Relaxed crystal structures

Bi2Se3 (Pnma), relaxed in optB88-vdW:
{"group": "Pnma", "cell": {"a": 12, "b": 4.169, "c": 11.637}, "sites": [["Bi", "4c", 0.5106, 0.25, 0.1704], ["Bi", "4c", 0.6561, 0.75, 0.4603], ["Se", "4c", 0.626, 0.75, 0.0535], ["Se", "4c", 0.7176, 0.25, 0.3014], ["Se", "4c", 0.4445, 0.75, 0.3658]]}

Sn2Se3 (Pnma), relaxed in r2SCAN+rVV10:
{"group": "Pnma", "cell": {"a": 13.875, "b": 3.88, "c": 10.374}, "sites": [["Sn", "4c", 0.541, 0.25, 0.1549], ["Sn", "4c", 0.6537, 0.75, 0.4415], ["Se", "4c", 0.6158, 0.75, -0.0057], ["Se", "4c", 0.7111, 0.25, 0.2705], ["Se", "4c", 0.474, 0.75, 0.3165]]}

In2Se3 (Cmc21), relaxed in r2SCAN+rVV10:
{"group": "Cmc2_1", "cell": {"a": 4.099, "b": 19.945, "c": 6.658}, "sites": [["In", "4a", 0, 0.3342, 0.25], ["In", "4a", 0, 0.8832, 0.8032], ["Se", "4a", 0, 0.7717, 0.0167], ["Se", "4a", 0, 0.9007, 0.425], ["Se", "4a", 0, 0.439, -0.0238]]}

In2Se3 (Cmc21), relaxed in r2SCAN:
{"group": "Cmc2_1", "cell": {"a": 4.112, "b": 20.6, "c": 6.696}, "sites": [["In", "4a", 0, 0.3321, 0.25], ["In", "4a", 0, 0.88, 0.8037], ["Se", "4a", 0, 0.7719, 0.0157], ["Se", "4a", 0, 0.8963, 0.4264], ["Se", "4a", 0, 0.434, -0.0242]]}

Ge2Se3 (Cmc21), relaxed in r2SCAN+rVV10:
{"group": "Cmc2_1", "cell": {"a": 3.787, "b": 19.872, "c": 6.784}, "sites": [["Ge", "4a", 0, 0.3303, 0.2824], ["Ge", "4a", 0, 0.8813, 0.8365], ["Se", "4a", 0, 0.7764, 0.0025], ["Se", "4a", 0, 0.8929, 0.4924], ["Se", "4a", 0, 0.4459, -0.0407]]}

Bi2Se3 (C2/m), relaxed in r2SCAN+rVV10:
{"group": "C2/m", "cell": {"a": 14.632, "b": 4.113, "c": 9.936, "beta": 95.4}, "sites": [["Bi", "4i", 0.6193, 0, 0.472], ["Bi", "4i", 0.1875, 0, 0.1323], ["Se", "4i", 0.0329, 0, 0.3088], ["Se", "4i", 0.773, 0, 0.3394], ["Se", "4i", 0.3739, 0, 0.0485]]}

Bi2Se3 (Pnma), relaxed in r2SCAN+rVV10:
{"group": "Pnma", "cell": {"a": 10.929, "b": 4.149, "c": 13.277}, "sites": [["Bi", "4c", 0.0276, 0.25, 0.1414], ["Bi", "4c", 0.3315, 0.75, 0.0405], ["Se", "4c", 0.1484, 0.25, -0.0441], ["Se", "4c", 0.1827, 0.75, 0.2138], ["Se", "4c", 0.5298, 0.75, -0.1275]]}
